Relaxed structures: P-3m1 MgCl2(0001) on F-43m CdTe(111)A

7 cells of MgCl2(0001) on 4 of CdTe(111)A, with [1-540] along [10-1]; the film is strained by −3.5% and −3.5% in the plane and +3.5% along its normal. The learned potential PET-MAD placed the film on the substrate, for up to three pairs of terminations. DFT then relaxed up to 6 Å on each side of the interface, with the rest of the substrate held and the rest of the film rigid, and the same atoms of each slab alone.

The interface (24 Cd, 56 Cl, 28 Mg and 24 Te atoms), relaxed in r2SCAN+rVV10:
132
Lattice="9.2304 0 0 -4.6152 7.9938 0 0 0 57.6" pbc="T T F"
Cd 4.575 2.646 6.754
Te 0.01 0.002 7.388
Te 4.629 0.021 7.617
Te 2.324 4 7.618
Te 6.877 3.972 7.561
Cd 2.152 1.244 8.642
Cd 7.095 1.246 8.636
Cd -0.046 5.311 8.628
Cd 4.617 5.52 8.637
Te 2.308 1.332 11.457
Te 6.923 1.332 11.457
Te 0 5.329 11.457
Te 4.615 5.329 11.457
Cd 0 2.665 12.399
Cd 4.615 2.665 12.399
Cd -2.308 6.662 12.399
Cd 2.308 6.662 12.399
Te 0 2.665 15.225
Te 4.615 2.665 15.225
Te -2.308 6.662 15.225
Te 2.308 6.662 15.225
Cd 0 0 16.167
Cd 4.615 0 16.167
Cd -2.308 3.997 16.167
Cd 2.308 3.997 16.167
Te 0 0 18.994
Te 4.615 0 18.994
Te -2.308 3.997 18.994
Te 2.308 3.997 18.994
Cd 2.308 1.332 19.936
Cd 6.923 1.332 19.936
Cd 0 5.329 19.936
Cd 4.615 5.329 19.936
Te 2.298 1.34 22.746
Te 6.926 1.329 22.744
Te 4.599 5.33 22.745
Te -0.015 5.346 22.785
Cd -0.004 2.661 23.72
Cd 4.621 2.661 23.657
Cd -2.344 6.676 23.724
Cd 2.317 6.672 23.739
Te -0.007 2.402 26.54
Te 4.626 2.658 26.506
Te -2.614 6.83 26.545
Cd -2.132 4.13 26.613
Cd 2.147 4.087 26.602
Te 2.532 6.796 26.565
Cd -0.032 7.769 26.596
Cl 6.473 0.291 30.118
Cl 0.558 1.408 30.136
Cl 3.835 2.557 30.15
Cl -2.09 3.708 30.102
Cl 1.208 4.835 30.103
Cl 4.512 5.981 30.105
Cl -1.409 7.136 30.141
Mg 7.806 1.795 31.526
Mg 5.159 4.09 31.533
Mg -0.764 5.227 31.535
Mg 2.533 6.369 31.51
Mg -3.407 7.506 31.536
Mg 4.511 0.661 31.565
Mg 1.864 2.934 31.551
Cl -0.118 3.324 32.95
Cl 3.181 4.472 32.95
Cl -2.743 5.604 32.95
Cl 3.842 7.884 32.948
Cl 2.526 1.032 32.971
Cl 5.835 2.191 32.956
Cl 0.564 6.74 32.953
Cl 6.484 0.285 36.053
Cl 0.55 1.427 36.053
Cl 3.847 2.569 36.053
Cl -2.087 3.711 36.053
Cl 1.209 4.853 36.053
Cl 4.506 5.995 36.053
Cl -1.428 7.137 36.053
Mg 4.506 0.666 37.467
Mg 7.803 1.808 37.467
Mg 1.869 2.95 37.467
Mg 5.165 4.092 37.467
Mg -0.769 5.234 37.467
Mg 2.528 6.376 37.467
Mg -3.406 7.518 37.467
Cl 2.528 1.047 38.881
Cl 5.825 2.189 38.881
Cl -0.109 3.331 38.881
Cl 3.187 4.473 38.881
Cl -2.747 5.615 38.881
Cl 0.55 6.757 38.881
Cl 3.847 7.899 38.881
Cl 6.484 0.285 42.103
Cl 0.55 1.427 42.103
Cl 3.847 2.569 42.103
Cl -2.087 3.711 42.103
Cl 1.209 4.853 42.103
Cl 4.506 5.995 42.103
Cl -1.428 7.137 42.103
Mg 4.506 0.666 43.517
Mg 7.803 1.808 43.517
Mg 1.869 2.95 43.517
Mg 5.165 4.092 43.517
Mg -0.769 5.234 43.517
Mg 2.528 6.376 43.517
Mg -3.406 7.518 43.517
Cl 2.528 1.047 44.931
Cl 5.825 2.189 44.931
Cl -0.109 3.331 44.931
Cl 3.187 4.473 44.931
Cl -2.747 5.615 44.931
Cl 0.55 6.757 44.931
Cl 3.847 7.899 44.931
Cl 6.491 0.288 48.041
Cl 0.557 1.43 48.041
Cl 3.853 2.572 48.041
Cl -2.08 3.714 48.041
Cl 1.216 4.856 48.041
Cl 4.513 5.998 48.041
Cl -1.421 7.14 48.041
Mg 4.51 0.668 49.455
Mg 7.807 1.81 49.455
Mg 1.873 2.952 49.455
Mg 5.169 4.094 49.455
Mg -0.765 5.236 49.455
Mg 2.532 6.378 49.455
Mg -3.402 7.52 49.455
Cl 2.532 1.047 50.878
Cl 5.829 2.189 50.878
Cl -0.105 3.331 50.878
Cl 3.191 4.473 50.878
Cl -2.743 5.615 50.878
Cl 0.554 6.757 50.878
Cl 3.851 7.899 50.878

The slab of F-43m CdTe(111)A alone (24 Cd and 24 Te atoms), relaxed in r2SCAN+rVV10:
48
Lattice="9.2304 0 0 -4.6152 7.9938 0 0 0 33.6" pbc="T T F"
Cd 4.575 2.646 6.898
Te 0.01 0.002 7.532
Te 6.877 3.972 7.705
Te 4.629 0.021 7.761
Te 2.324 4 7.762
Cd 2.152 1.244 8.786
Cd 7.095 1.246 8.781
Cd -0.046 5.311 8.773
Cd 4.617 5.52 8.781
Te 2.308 1.332 11.601
Te 6.923 1.332 11.601
Te 0 5.329 11.601
Te 4.615 5.329 11.601
Cd 0 2.665 12.543
Cd 4.615 2.665 12.543
Cd -2.308 6.662 12.543
Cd 2.308 6.662 12.543
Te 0 2.665 15.37
Te 4.615 2.665 15.37
Te -2.308 6.662 15.37
Te 2.308 6.662 15.37
Cd 0 0 16.312
Cd 4.615 0 16.312
Cd -2.308 3.997 16.312
Cd 2.308 3.997 16.312
Te 0 0 19.138
Te 4.615 0 19.138
Te -2.308 3.997 19.138
Te 2.308 3.997 19.138
Cd 2.308 1.332 20.08
Cd 6.923 1.332 20.08
Cd 0 5.329 20.08
Cd 4.615 5.329 20.08
Te 2.302 1.329 22.891
Te 6.917 1.327 22.891
Te -0.008 5.324 22.932
Te 4.607 5.324 22.89
Cd 4.613 2.658 23.826
Cd -0.004 2.634 23.884
Cd -2.332 6.667 23.881
Cd 2.322 6.665 23.883
Te -0.004 2.379 26.71
Te 4.615 2.652 26.68
Cd -2.128 4.107 26.701
Cd 2.133 4.085 26.701
Te -2.589 6.81 26.705
Te 2.542 6.79 26.709
Cd -0.018 7.763 26.701

The strained slab of P-3m1 MgCl2(0001) alone (56 Cl and 28 Mg atoms), relaxed in r2SCAN+rVV10:
84
Lattice="9.2304 0 0 -4.6152 7.9938 0 0 0 34.56" pbc="T T F"
Cl 6.488 0.287 6.899
Cl 0.553 1.428 6.899
Cl 3.85 2.571 6.898
Cl -2.083 3.713 6.9
Cl 1.213 4.855 6.9
Cl 4.508 5.998 6.898
Cl -1.425 7.14 6.899
Mg 4.509 0.671 8.319
Mg 7.806 1.812 8.32
Mg 1.872 2.954 8.319
Mg 5.168 4.096 8.32
Mg -0.766 5.238 8.321
Mg 2.531 6.38 8.32
Mg -3.404 7.522 8.32
Cl 2.532 1.049 9.731
Cl 5.829 2.192 9.732
Cl -0.105 3.333 9.732
Cl 3.191 4.475 9.731
Cl -2.743 5.618 9.732
Cl 0.554 6.761 9.732
Cl 3.85 7.901 9.734
Cl 6.487 0.289 12.837
Cl 0.553 1.431 12.837
Cl 3.85 2.573 12.837
Cl -2.084 3.715 12.837
Cl 1.213 4.857 12.837
Cl 4.509 5.999 12.837
Cl -1.425 7.141 12.837
Mg 4.509 0.67 14.251
Mg 7.806 1.812 14.251
Mg 1.872 2.954 14.251
Mg 5.168 4.096 14.251
Mg -0.765 5.238 14.251
Mg 2.531 6.38 14.251
Mg -3.403 7.522 14.251
Cl 2.531 1.051 15.665
Cl 5.828 2.193 15.665
Cl -0.106 3.335 15.665
Cl 3.191 4.477 15.665
Cl -2.743 5.619 15.665
Cl 0.553 6.761 15.665
Cl 3.85 7.903 15.665
Cl 6.487 0.289 18.887
Cl 0.553 1.431 18.887
Cl 3.85 2.573 18.887
Cl -2.084 3.715 18.887
Cl 1.213 4.857 18.887
Cl 4.509 5.999 18.887
Cl -1.425 7.141 18.887
Mg 4.509 0.67 20.302
Mg 7.806 1.812 20.302
Mg 1.872 2.954 20.302
Mg 5.168 4.096 20.302
Mg -0.765 5.238 20.302
Mg 2.531 6.38 20.302
Mg -3.403 7.522 20.302
Cl 2.531 1.051 21.716
Cl 5.828 2.193 21.716
Cl -0.106 3.335 21.716
Cl 3.191 4.477 21.716
Cl -2.743 5.619 21.716
Cl 0.553 6.761 21.716
Cl 3.85 7.903 21.716
Cl 6.494 0.292 24.825
Cl 0.56 1.434 24.825
Cl 3.857 2.576 24.825
Cl -2.077 3.718 24.825
Cl 1.219 4.86 24.825
Cl 4.516 6.002 24.825
Cl -1.418 7.144 24.825
Mg 4.513 0.672 26.239
Mg 7.81 1.814 26.239
Mg 1.876 2.956 26.239
Mg 5.173 4.098 26.239
Mg -0.761 5.24 26.239
Mg 2.535 6.382 26.239
Mg -3.399 7.524 26.239
Cl 2.535 1.051 27.662
Cl 5.832 2.193 27.662
Cl -0.102 3.335 27.662
Cl 3.195 4.477 27.662
Cl -2.739 5.619 27.662
Cl 0.557 6.761 27.662
Cl 3.854 7.903 27.662

The interface (24 Cd, 56 Cl, 28 Mg and 24 Te atoms), relaxed in r2SCAN+rVV10:
132
Lattice="9.2304 0 0 -4.6152 7.9938 0 0 0 60.48" pbc="T T F"
Te 4.694 0.045 7.413
Te 9.175 0.044 7.412
Te 6.935 3.925 7.408
Cd 2.319 0.763 8.616
Cd 6.935 1.339 8.635
Cd -0.489 5.624 8.617
Cd 5.13 5.624 8.623
Te 2.308 1.342 11.372
Te 0.007 5.325 11.374
Te 4.607 5.325 11.375
Te 6.923 1.333 11.453
Cd 0 2.665 12.331
Cd 4.615 2.665 12.331
Cd -2.308 6.662 12.331
Cd 2.308 6.662 12.331
Te 0 2.665 15.158
Te 4.615 2.665 15.158
Te -2.308 6.662 15.158
Te 2.308 6.662 15.158
Cd 0 0 16.1
Cd 4.615 0 16.1
Cd -2.308 3.997 16.1
Cd 2.308 3.997 16.1
Te 0 0 18.926
Te 4.615 0 18.926
Te -2.308 3.997 18.926
Te 2.308 3.997 18.926
Cd 2.308 1.332 19.868
Cd 6.923 1.332 19.868
Cd 0 5.329 19.868
Cd 4.615 5.329 19.868
Te 2.308 1.332 22.694
Te 6.923 1.332 22.694
Te 0 5.329 22.694
Te 4.615 5.329 22.694
Cd -0.004 2.666 23.504
Cd 4.622 2.666 23.512
Cd -2.306 6.654 23.523
Cd 2.313 6.662 23.952
Te 0.031 2.682 26.289
Te 4.593 2.701 26.298
Te -2.305 6.72 26.313
Cd -2.296 4.027 26.477
Te 2.302 6.706 27
Cd 0.233 0.17 27.635
Cd 4.39 0.183 27.632
Cd 2.306 3.788 27.627
Te 2.314 1.396 29.287
Cl 6.382 0.902 32.317
Cl 3.757 3.187 32.342
Cl -2.181 4.325 32.331
Cl 1.111 5.46 32.32
Cl 4.415 6.615 32.313
Cl 0.434 2.045 32.363
Cl -1.514 7.721 32.381
Mg 1.774 3.562 33.75
Mg 5.069 4.71 33.745
Mg 2.431 6.99 33.729
Mg 1.113 0.137 33.758
Mg 4.41 1.278 33.754
Mg 7.699 2.422 33.759
Mg -0.86 5.838 33.774
Cl 8.358 0.511 35.163
Cl 2.434 1.663 35.172
Cl 5.728 2.804 35.167
Cl -0.203 3.944 35.178
Cl 3.089 5.094 35.156
Cl -2.852 6.223 35.175
Cl 0.47 7.37 35.169
Cl 6.397 0.951 38.281
Cl 0.463 2.093 38.281
Cl 3.76 3.235 38.281
Cl -2.174 4.377 38.281
Cl 1.122 5.519 38.281
Cl 4.419 6.661 38.281
Cl -1.515 7.803 38.281
Mg 1.122 0.189 39.695
Mg 4.419 1.331 39.695
Mg 7.715 2.473 39.695
Mg 1.782 3.615 39.695
Mg 5.078 4.757 39.695
Mg -0.856 5.899 39.695
Mg 2.441 7.041 39.695
Cl 8.375 0.57 41.109
Cl 2.441 1.712 41.109
Cl 5.738 2.854 41.109
Cl -0.196 3.996 41.109
Cl 3.1 5.138 41.109
Cl -2.834 6.28 41.109
Cl 0.463 7.422 41.109
Cl 6.397 0.951 44.331
Cl 0.463 2.093 44.331
Cl 3.76 3.235 44.331
Cl -2.174 4.377 44.331
Cl 1.122 5.519 44.331
Cl 4.419 6.661 44.331
Cl -1.515 7.803 44.331
Mg 1.122 0.189 45.745
Mg 4.419 1.331 45.745
Mg 7.715 2.473 45.745
Mg 1.782 3.615 45.745
Mg 5.078 4.757 45.745
Mg -0.856 5.899 45.745
Mg 2.441 7.041 45.745
Cl 8.375 0.57 47.159
Cl 2.441 1.712 47.159
Cl 5.738 2.854 47.159
Cl -0.196 3.996 47.159
Cl 3.1 5.138 47.159
Cl -2.834 6.28 47.159
Cl 0.463 7.422 47.159
Cl 6.404 0.953 50.269
Cl 0.47 2.095 50.269
Cl 3.766 3.237 50.269
Cl -2.168 4.379 50.269
Cl 1.129 5.521 50.269
Cl 4.426 6.663 50.269
Cl -1.508 7.805 50.269
Mg 1.126 0.191 51.683
Mg 4.423 1.333 51.683
Mg 7.719 2.475 51.683
Mg 1.786 3.617 51.683
Mg 5.082 4.759 51.683
Mg -0.852 5.901 51.683
Mg 2.445 7.043 51.683
Cl 8.379 0.57 53.106
Cl 2.445 1.712 53.106
Cl 5.742 2.854 53.106
Cl -0.192 3.996 53.106
Cl 3.104 5.138 53.106
Cl -2.83 6.28 53.106
Cl 0.467 7.422 53.106
